Relaxed surfaces of BV4S8 (F-43m)

Miller indices refer to the conventional cell with roughly a = 9.4 Å. A slab's termination, or an adsorbate's site, needn't be the most stable one. Unless it was free, the lattice is the bulk crystal's, which may come from another functional.

A (100) slab (3 B, 24 S and 12 V atoms, net moment 15 μB), relaxed in r2SCAN:
39
Lattice="6.6531 0 0 0 6.6531 0 0 0 26.442" pbc="T T F"
S 1.669 0 7.191
S 4.984 0 7.191
S 1.666 3.327 7.364
S 4.987 3.327 7.364
V 0 1.498 7.655
V 0 5.155 7.655
B 3.327 3.327 8.484
V 1.475 0 9.538
V 5.178 0 9.538
S 3.327 1.679 9.665
S 3.327 4.974 9.665
S 0 1.741 9.823
S 0 4.913 9.823
S 1.587 3.327 11.989
S 5.066 3.327 11.989
S 1.64 0 12.063
S 5.013 0 12.063
V 3.327 1.887 12.202
V 3.327 4.766 12.202
B 0 0 13.221
V 1.887 3.327 14.24
V 4.766 3.327 14.24
S 0 1.64 14.379
S 0 5.013 14.379
S 3.327 1.587 14.453
S 3.327 5.066 14.453
S 1.741 0 16.619
S 4.913 0 16.619
S 1.679 3.327 16.777
S 4.974 3.327 16.777
V 0 1.475 16.904
V 0 5.178 16.904
B 3.327 3.327 17.958
V 1.498 0 18.787
V 5.155 0 18.787
S 3.327 1.666 19.078
S 3.327 4.987 19.078
S 0 1.669 19.251
S 0 4.984 19.251

A (111) slab (2 B, 16 S and 8 V atoms, net moment 8 μB), relaxed in r2SCAN with the first 10 atoms held:
26
Lattice="6.6531 0 0 -3.3266 5.7618 0 0 0 24.4613" pbc="T T F"
S 1.641 0.948 11.079
S 5.012 0.948 11.079
S 3.327 3.867 11.079
S 0 3.841 11.175
B 0 0 11.749
V 3.327 1.921 12.712
S 0 0 13.759
S -1.578 2.93 13.751
S 1.578 2.93 13.751
S 0 5.663 13.751
V 0 3.841 7.522
S 0 1.78 8.283
S -1.785 4.872 8.283
S 1.785 4.872 8.283
S 3.327 1.921 8.518
V -1.476 2.989 9.612
V 1.476 2.989 9.612
V 0 5.546 9.612
V 1.87 1.079 15.087
V 4.783 1.079 15.087
V 3.327 3.603 15.087
B 0 3.841 16.394
S 0 2.003 16.466
S -1.592 4.76 16.466
S 1.592 4.76 16.466
S 3.327 1.921 16.649

A (311) slab (4 B, 32 S and 16 V atoms, net moment 18 μB), relaxed in r2SCAN with the first 20 atoms held:
52
Lattice="6.6531 0 0 -3.3266 11.0329 0 0 0 26.4606" pbc="T T F"
V 0 9.75 11.338
S 1.641 0.495 12.011
S 5.012 0.495 12.011
S 0 5.915 12.015
S 3.327 6.005 11.974
V -1.431 7.592 12.558
V 1.431 7.592 12.558
V 3.327 2.146 12.954
B 0 0 13.061
S 1.578 3.536 13.361
S 5.075 3.536 13.361
S 3.327 9.054 13.411
S 0 9.078 13.507
V 3.327 4.735 14.174
S 0 0.99 14.811
S -1.641 6.513 14.848
S 1.641 6.513 14.848
S 3.327 0.9 14.852
V 1.895 2.577 15.395
V 4.758 2.577 15.395
V 0 1.319 7.323
S 1.706 2.667 7.536
S 4.947 2.667 7.536
V 0 3.898 8.686
S 3.327 10.884 8.945
S 1.709 5.545 9.142
S 4.944 5.545 9.142
S 3.327 0.056 9.293
V 1.514 1.558 9.681
V 5.139 1.558 9.681
V 0 6.98 10.13
B 3.327 5.028 10.22
S -1.691 8.495 10.451
S 1.691 8.495 10.451
S 3.327 3.074 10.56
S 0 2.981 10.686
V 3.327 8.1 15.791
B 0 5.951 15.87
S -1.607 9.537 16.097
S 1.607 9.537 16.097
S 0 4.058 16.252
S 3.327 4.047 16.369
V 3.327 10.789 17.03
S 0 6.982 17.625
S 1.745 1.401 17.669
S 4.908 1.401 17.669
S 3.327 6.876 17.814
B 3.327 0.554 18.035
V -1.823 8.552 18.02
V 1.823 8.552 18.02
S 0 9.962 18.949
S 3.327 9.815 19.217

A (211) slab (6 B, 48 S and 24 V atoms, net moment 27.9 μB), relaxed in r2SCAN with the first 32 atoms held:
78
Lattice="6.6531 0 0 0 16.2967 0 0 0 27.8349" pbc="T T F"
V 1.895 12.996 11.68
V 4.758 12.996 11.68
S 1.641 0.67 11.826
S 5.012 0.67 11.826
S 1.749 8.862 11.764
S 4.904 8.862 11.764
S 3.327 6.102 12.748
B 0 0 12.774
S 0 6.007 12.774
V 0 9.901 12.774
S 0 14.287 12.774
S 3.327 14.294 12.873
V 3.327 2.132 13.042
V 1.431 7.564 13.6
V 5.222 7.564 13.6
S 1.578 3.43 13.685
S 5.075 3.43 13.685
S 1.685 11.534 13.747
S 4.968 11.534 13.747
S 3.327 0.574 14.694
S 0 0.67 14.669
V 3.327 4.469 14.694
S 3.327 8.854 14.694
B 3.327 10.864 14.694
S 0 8.862 14.793
V 0 12.996 14.962
V 1.895 2.132 15.521
V 4.758 2.132 15.521
S 1.749 14.294 15.605
S 4.904 14.294 15.605
S 1.641 6.102 15.668
S 5.012 6.102 15.668
V 0 2.371 7.353
S 1.708 3.65 7.807
S 4.945 3.65 7.807
S 0 0.63 8.665
S 3.327 0.779 9.044
V 0 4.647 9.16
V 3.327 13.013 9.309
V 1.517 2.165 9.717
V 5.136 2.165 9.717
S 1.591 14.255 9.672
S 5.062 14.255 9.672
S 1.705 6.191 9.904
S 4.948 6.191 9.904
S 3.327 11.362 10.713
S 3.327 3.49 10.846
V 3.327 15.437 10.84
B 3.327 5.477 10.855
S 0 3.382 10.96
V 0 7.448 11.134
S 0 11.599 11.061
S 0 3.447 16.623
B 0 5.374 16.573
S 0 11.489 16.624
S 3.327 11.525 16.604
V 0 15.39 16.641
S 3.327 3.419 16.732
V 3.327 7.506 16.875
S 1.606 8.869 17.427
S 5.047 8.869 17.427
S 1.742 0.63 17.539
S 4.911 0.63 17.539
V 1.469 13.008 17.502
V 5.184 13.008 17.502
B 3.327 16.034 17.79
S 0 6.086 18.485
S 3.327 14.329 18.495
V 3.327 9.932 18.569
S 3.327 5.948 18.652
S 0 14.316 18.682
V 1.822 7.56 19.149
V 4.831 7.56 19.149
S 1.588 11.447 19.502
S 5.065 11.447 19.502
B 0 10.553 19.706
S 0 8.794 20.311
S 3.327 8.588 20.552
